Relaxed structures: amorphous Al56Hf44 oxynitride with 13% N

A learned potential made each cell by melting and quenching, and DFT then relaxed it at 0 K.

A cell of the glass, with its volume free (Al22Hf17N8O55), relaxed in r2SCAN+rVV10:
102
Lattice="10.5497 0 0 0 10.5497 0 0 0 10.5497" pbc="T T T"
O 1.826 0.039 0.128
O 6.762 10.379 0.059
O 10.342 1.832 0.184
Hf 5.862 8.138 0.267
O 7.905 2.322 0.383
O 2.979 3.788 0.381
Al 9.472 3.295 0.729
Hf 4.694 4.996 0.684
O 0.527 4.452 0.835
Hf 5.935 1.641 1.054
O 9.424 10.106 1.109
Al 3.369 10.328 1.122
O 4.008 8.63 1.196
O 1.071 7.557 1.309
O 8.778 6.238 1.411
O 5.808 6.459 1.592
Hf 0.554 0.613 1.721
O 5.426 3.445 1.735
O 7.189 8.545 1.815
Al 2.031 4.089 2.002
O 3.045 5.754 1.997
O 4.577 0.744 2.335
O 1.508 2.347 2.346
Al 8.196 9.915 2.316
O 9.167 3.739 2.442
O 7.31 0.907 2.533
Al 9.935 5.368 2.481
Hf 2.68 7.728 2.496
N 2.186 10.265 2.687
Hf 7.317 6.798 2.893
O 9.903 1.095 3.364
Hf 3.115 1.486 3.356
O 0.791 4.619 3.36
O 3.129 3.668 3.667
O 8.927 9.127 3.81
O 9.233 6.383 3.854
Al 7.293 1.784 4.059
O 1.369 6.968 4.081
Hf 10.143 2.811 4.179
O 5.608 2.351 4.309
O 6.627 8.039 4.35
O 3.516 8.456 4.291
Al 2.077 5.24 4.439
O 6.453 5.525 4.423
Hf 4.861 4.249 4.669
O 3.699 5.917 4.654
Hf 10.356 7.911 4.757
O 6.778 0.255 4.991
Al 7.702 9.347 5.108
N 8.3 2.849 5.177
N 3.41 0.919 5.337
O 1.035 9.526 5.333
Al 2.823 9.72 5.338
Al 5.237 1.064 5.492
Al 6.656 6.906 5.736
Al 3.755 7.349 5.686
N 0.539 2.097 5.942
O 1.568 4.569 5.97
Al 0.286 0.302 6.244
O 9.112 10.355 6.226
Al 8.082 4.217 6.433
N 4.283 3.625 6.507
O 7.567 8.321 6.509
O 10.176 7.352 6.681
O 3.702 8.983 6.718
Hf 2.564 2.381 6.837
O 7.609 5.885 6.776
O 2.43 6.838 6.847
O 5.156 6.83 6.762
O 6.118 1.316 7.029
Al 7.952 0.925 7.063
O 9.718 4.441 7.096
Hf 0.788 5.735 7.361
Al 10.281 2.809 7.541
O 1.404 0.424 7.653
O 6.818 3.834 7.711
Al 5.298 2.787 7.786
O 3.902 1.574 8.103
Hf 8.748 8.34 8.129
N 8.804 2.006 8.294
O 7.536 10.185 8.325
O 1.251 3.353 8.402
Hf 6.192 5.857 8.437
Hf 3.507 7.686 8.383
Hf 5.423 0.267 8.871
O 9.991 9.735 9.043
O 4.909 8.946 9.141
Al 1.2 10.098 9.134
O 1.838 8.43 9.207
O 1.685 5.814 9.27
O 9.963 6.969 9.346
O 6.008 2.221 9.418
Al 7.544 3.269 9.373
N 7.385 7.268 9.42
N 4.573 6.434 9.621
Al 1.586 4.158 9.945
O 8.922 4.391 9.897
Hf 8.686 0.57 9.962
O 6.377 4.621 10.019
Al 8.652 6.116 10.225
Al 0.956 7.222 10.176
O 4.384 0.68 10.53

A cell of the glass, with its volume free (Al22Hf17N8O55), relaxed in r2SCAN+rVV10:
102
Lattice="10.5658 0 0 0 10.5658 0 0 0 10.5658" pbc="T T T"
N 5.91 7.651 0.103
O 5.935 4.971 0.155
O 5.411 2.668 0.586
Al 10.124 7.499 0.552
Al 4.876 1.011 0.714
Al 10.412 10.36 0.67
O 1.547 0.028 0.794
O 8.494 3.667 0.862
N 0.153 5.717 0.907
O 3.462 6.255 1.071
Al 4.281 7.865 1.076
Hf 7.369 8.728 1.234
O 5.942 10.213 1.216
Al 8.428 1.943 1.314
Hf 4.335 4.305 1.318
O 9.97 1.246 1.543
O 7.892 6.552 1.581
Al 0.89 2.281 1.745
N 9.637 8.974 1.69
N 2.521 3.398 1.866
O 4.032 0.918 2.232
Hf 9.048 5.055 2.343
O 7.38 1.644 2.613
O 10.466 3.563 2.62
O 3.986 8.573 2.627
Hf 1.436 4.902 2.895
O 6.924 8.922 3.214
N 4.777 3.927 3.275
O 1.358 1.551 3.398
Hf 5.161 10.16 3.389
Al 10.02 9.342 3.516
O 10.326 5.946 3.645
O 2.752 6.238 3.642
Hf 3.313 2.126 3.682
Hf 6.551 2.913 3.777
O 8.078 4.315 3.937
O 0.944 8.461 4.092
O 9.593 0.351 4.395
O 5.369 1.359 4.375
Hf 3.016 8.105 4.4
O 3.19 10.446 4.487
O 9.087 8.221 4.618
O 1.977 4.028 4.663
Al 0.325 1.553 4.785
Al 10.49 7.16 4.87
Al 7.371 8.5 4.892
Hf 3.885 4.85 5.01
O 4.999 8.874 5.038
Al 8.316 0.701 5.65
N 7.476 2.323 5.596
O 3.772 2.699 5.642
Al 8.678 3.715 5.571
O 4.026 6.739 5.637
O 10.327 3.041 5.676
O 5.799 4.464 5.801
O 6.838 7.167 5.871
O 7.15 9.97 5.907
O 0.81 6.284 6.12
O 1.168 0.847 6.163
Al 5.222 7.702 6.404
O 2.403 8.566 6.449
Hf 2.925 10.504 6.491
Hf 5.591 2.466 6.635
O 8.453 4.982 6.695
Al 6.858 5.613 6.724
Hf 1.248 4.253 6.776
O 3.138 4.777 7.01
O 4.711 0.642 7.053
O 9.189 0.625 7.144
O 10.039 8.232 7.548
Al 6.197 10.273 7.521
Hf 1.21 7.456 7.775
O 5.106 8.836 7.755
O 5.597 6.302 7.901
Hf 0.302 1.073 8.096
O 6.73 1.498 8.111
O 1.701 2.649 8.072
O 5.403 3.7 8.3
Al 4.222 5.118 8.376
O 1.942 10.338 8.414
N 0.754 5.299 8.592
O 7.463 9.731 8.646
O 9.343 2.578 8.747
O 3.314 6.744 8.846
Al 9.029 8.933 8.782
Al 8.275 0.877 8.867
Al 4.779 7.843 9.162
O 8.042 5.062 9.415
N 9.829 10.447 9.516
Al 2.465 2.7 9.715
Hf 9.918 4.218 9.717
Hf 6.784 3.319 9.768
O 3.288 4.284 9.8
O 0.978 7.765 9.937
O 3.539 1.236 10.043
O 8.636 7.73 10.078
Al 2.595 10.241 10.055
Hf 1.9 5.931 10.285
O 3.706 8.909 10.286
O 7.601 1.482 10.419
O 0.855 2.826 10.503
Al 7.16 6.255 10.474

A cell of the glass, with its volume free (Al22Hf17N8O55), relaxed in r2SCAN+rVV10:
102
Lattice="10.4873 0 0 0 10.4873 0 0 0 10.4873" pbc="T T T"
O 9.573 0.51 0.058
O 7.76 2.357 0.098
N 3.089 0.52 0.319
Al 1.075 0.597 0.44
Hf 6.12 3.493 0.368
Al 2.953 6.148 0.395
O 9.897 6.719 0.542
O 2.309 7.838 0.608
O 7.035 10.221 0.74
Al 1.374 3.951 0.893
O 4.763 5.606 0.889
O 6.513 7.534 1.139
Al 8.269 0.962 1.171
Al 3.797 1.887 1.479
Hf 0.497 8.261 1.68
O 2.697 3.24 1.833
O 10.268 3.947 1.791
O 7.128 4.507 1.808
O 2.015 5.596 1.82
Hf 9.026 5.471 1.959
Al 7.221 8.911 1.977
O 0.974 10.215 2.011
O 5.624 2.199 2.145
O 8.965 9.058 2.366
Hf 5.792 6.077 2.617
O 8.415 1.675 2.761
O 10.229 6.56 3.128
O 7.662 6.685 3.15
O 1.789 7.973 3.113
O 3.426 1.45 3.252
Hf 7.225 3.138 3.44
Al 1.437 6.048 3.381
O 0.994 1.967 3.481
Al 2.438 3.005 3.582
O 4.739 7.339 3.645
N 6.526 9.609 3.556
Al 10.225 3.177 3.808
Hf 1.701 0.091 3.915
Hf 5.155 0.592 4.005
N 8.762 4.372 3.969
O 1.192 4.336 4.079
O 5.766 4.664 4.101
Al 3.115 7.933 4.344
N 3.753 9.69 4.27
Hf 8.507 9.505 4.505
O 10.277 0.021 4.673
O 2.526 6.314 4.765
Al 5.682 8.372 4.815
Hf 8.777 6.335 4.893
O 6.136 2.272 4.959
O 3.343 3.611 5.033
O 9.789 8.066 5.123
Al 5.033 3.699 5.39
O 1.831 8.88 5.445
O 9.841 2.553 5.512
N 7.31 7.933 5.591
Al 2.018 4.88 5.703
O 8.099 0.5 5.923
O 2.105 0.976 5.862
O 5.203 0.276 6.143
N 0.129 5.815 6.113
O 4.399 7.994 6.098
Al 9.877 0.864 6.203
Hf 3.348 9.835 6.462
Hf 0.612 7.783 6.635
O 7.961 5.524 6.804
O 1.345 3.658 6.944
Hf 9.771 4.111 6.879
O 5.587 3.56 7.038
Hf 6.677 1.396 7.073
O 3.043 5.477 7.16
Al 7.24 7.222 7.239
O 10.127 9.644 7.225
Al 1.815 1.859 7.354
Al 3.933 6.948 7.528
O 7.963 2.933 7.697
O 5.713 6.482 7.725
O 0.03 1.62 7.803
Al 6.879 4.457 7.788
O 2.585 8.263 7.783
O 2.846 0.313 8.218
O 3.016 2.73 8.34
Al 2.372 4.346 8.34
O 7.761 0.072 8.506
O 10.356 7.417 8.531
O 5.509 1.125 8.817
O 7.66 7.872 8.858
N 9.74 4.396 8.956
Hf 9.429 9.276 8.993
Al 3.797 1.498 9.32
Hf 9.509 2.458 9.418
O 3.874 6.854 9.397
O 6.638 4.899 9.494
Al 0.075 5.938 9.524
O 5.133 8.974 9.513
Al 6.363 10.236 9.568
Hf 2.965 9.108 9.717
Hf 5.849 6.918 9.824
N 1.757 5.097 9.866
O 0.83 9.49 9.968
O 0.814 2.354 10.48
O 4.377 2.784 10.456

A cell of the glass, with its volume free (Al22Hf17N8O55), relaxed in r2SCAN+rVV10:
102
Lattice="10.5947 0 0 0 10.5947 0 0 0 10.5947" pbc="T T T"
O 1.102 4.604 0.079
Al 7.091 10.476 0.15
Al 4.803 8.705 0.293
O 3.076 8.841 0.286
O 6.646 3.45 0.464
Al 5.317 2.256 0.591
O 6.367 6.188 1.001
O 0.274 7.275 1.158
Al 1.562 9.362 1.202
O 6.284 1.002 1.308
Hf 9.034 8.397 1.3
Al 2.498 1.813 1.353
O 2.906 5.998 1.539
Al 6.898 4.715 1.722
O 7.351 9.421 1.695
O 4.091 2.538 1.824
O 2.633 0.131 1.891
O 10.532 9.836 1.896
O 4.848 8.499 2.088
Hf 4.718 6.475 2.276
O 8.887 1.45 2.388
O 1.124 2.124 2.436
O 8.483 4.463 2.427
Al 1.43 6.752 2.4
Al 10.474 0.811 2.666
O 2.126 8.351 2.754
Hf 7.082 0.383 3.05
N 5.639 4.806 3.055
O 8.496 7.221 3.058
Al 8.344 2.889 3.184
Al 4.801 3.238 3.403
Hf 3.636 9.65 3.418
N 0.647 5.731 3.67
N 6.668 2.329 3.779
O 3.031 3.565 3.89
O 5.512 10.238 3.974
Al 1.725 2.059 4.156
Hf 9.285 5.455 4.181
O 8.485 9.84 4.156
O 4.401 6.608 4.295
O 0.255 0.873 4.386
Al 8.06 8.156 4.476
Al 1.85 4.71 4.625
O 9.116 3.367 4.678
N 2.982 0.915 4.871
Al 5.53 5.332 4.977
O 1.165 3.237 5.349
O 5.045 3.537 5.421
N 3.736 8.96 5.409
N 7.259 5.092 5.603
O 9.09 7.204 5.583
O 6.753 8.477 5.601
O 0.559 8.952 5.552
Al 5.4 9.755 5.737
Hf 7.171 2.901 5.808
O 2.227 5.975 5.806
Hf 9.682 10.419 5.772
Al 4.067 2.069 5.859
Al 3.593 7.154 5.9
O 5.436 0.985 6.244
O 8.568 1.456 6.191
O 10.155 5.123 6.151
Hf 0.525 7.02 6.323
Hf 2.132 10.147 6.284
Hf 10.346 2.764 6.644
O 4.73 5.941 6.692
N 0.42 0.675 7.152
Hf 8.37 5.677 7.219
O 2.225 8.058 7.181
Al 7.265 8.694 7.339
O 8.786 9.586 7.449
O 3.626 2.72 7.451
O 8.629 3.618 7.464
O 5.78 9.569 7.538
O 6.251 2.805 7.828
Hf 4.916 4.417 7.989
O 3.067 0.147 8.127
O 10.165 6.749 8.09
O 1.055 3.103 8.218
O 7.408 7.23 8.183
Hf 5.399 0.796 8.382
Al 2.605 1.975 8.751
O 6.795 5.012 8.871
Hf 9.904 10.589 8.973
Hf 2.304 8.69 9.1
Hf 7.837 3.113 9.325
O 7.168 1.153 9.399
O 3.881 4.644 9.591
O 1.834 6.758 9.563
O 9.634 1.907 9.674
O 4.326 1.867 9.784
O 9.423 4.397 9.8
Al 6.766 6.627 9.825
Al 0.345 3.182 9.868
O 5.138 7.368 9.855
N 0.749 9.55 9.908
Hf 10.409 6.177 10.011
O 5.538 10.011 10.05
O 8.603 9.692 10.251
O 1.768 2.024 10.358
Al 2.624 5.455 10.437
O 8.552 6.97 10.532

A cell of the glass, with its volume free (Al22Hf17N8O55), relaxed in r2SCAN+rVV10:
102
Lattice="10.6177 0 0 0 10.6177 0 0 0 10.6177" pbc="T T T"
O 7.041 6.449 0.075
O 0.928 7.937 0.221
O 2.491 5.873 0.457
Al 9.534 3.942 0.599
O 8.808 2.222 0.653
Hf 1.323 9.921 0.729
O 3.239 8.996 0.829
O 0.643 3.636 0.911
O 4.823 7.175 1.126
Al 9.987 7.403 1.119
O 4.797 0.805 1.267
O 6.258 4.515 1.499
Hf 5.127 9.472 1.521
N 7.568 10.227 1.607
O 3.473 2.947 1.663
Al 3.103 7.268 1.696
Hf 2.169 4.363 1.99
Al 8.218 1.267 2.068
Hf 6.596 6.549 2.051
O 8.408 7.443 2.087
O 10.296 8.952 2.152
O 8.976 4.41 2.292
O 1.602 0.192 2.484
O 0.273 6.487 2.546
Al 8.551 9.165 2.728
Al 7.297 3.955 2.772
O 7.105 2.273 2.998
O 3.26 5.8 3.035
O 6.05 8.275 3.023
O 9.632 1.076 3.051
Hf 4.584 1.719 3.206
N 2.463 8.136 3.229
Hf 0.765 1.83 3.449
Al 10.146 5.144 3.435
Al 0.672 8.059 3.377
O 4.438 10.174 3.362
O 0.857 3.939 3.561
O 7.045 5.419 3.74
N 2.833 1.596 4.202
Hf 2.626 10.001 4.297
O 5.173 3.276 4.4
O 8.251 9.494 4.444
Al 3.189 6.967 4.527
O 5.95 0.779 4.704
O 0.563 9.195 4.724
Hf 6.01 9.391 4.761
O 9.755 6.036 4.932
N 0.456 1.412 5.414
O 8.59 3.636 5.402
O 4.067 8.572 5.361
Hf 6.879 2.375 5.546
O 6.925 7.501 5.633
Al 4.57 4.241 5.741
Hf 7.658 5.622 5.682
O 4.01 5.903 5.789
Hf 9.776 10.211 5.788
O 1.828 6.967 5.887
Al 2.333 1.748 6.018
O 8.514 1.144 6.183
O 2.855 0.047 6.283
O 6.232 4.444 6.333
O 3.245 3.343 6.497
Hf 9.926 2.595 6.607
Hf 0.175 6.125 6.705
O 0.59 4.21 6.787
N 6.09 9.769 6.977
Al 7.243 8.387 7.112
Al 3.089 6.618 7.176
O 6.272 2.072 7.314
O 8.901 8.906 7.256
O 8.863 5.68 7.379
Hf 4.099 9.588 7.408
O 0.37 10.137 7.575
O 1.566 2.001 7.673
Al 2.081 3.696 7.843
Al 6.282 0.62 8.2
O 6.912 7.196 8.332
N 3.865 7.795 8.32
N 2.11 5.57 8.405
O 0.031 7.297 8.453
O 9.893 2.11 8.591
Al 10.028 9.062 8.717
O 4.592 0.409 8.816
Al 0.812 0.826 8.777
O 7.645 0.308 9.309
Hf 8.517 6.274 9.296
O 2.946 3.34 9.453
O 5.028 5.246 9.625
Hf 5.368 7.297 9.636
Al 3.322 5 9.713
Al 9.067 1.234 9.843
Al 1.082 6.515 9.775
O 2.158 0.639 10.021
O 5.714 2.649 10.035
O 8.166 4.348 9.959
N 10.29 10.469 10.047
O 8.883 8.252 10.086
Hf 3.996 1.764 10.292
O 6.05 9.066 10.316
Al 6.374 4.204 10.37
Al 7.729 9.593 10.527
O 10.128 5.855 10.616
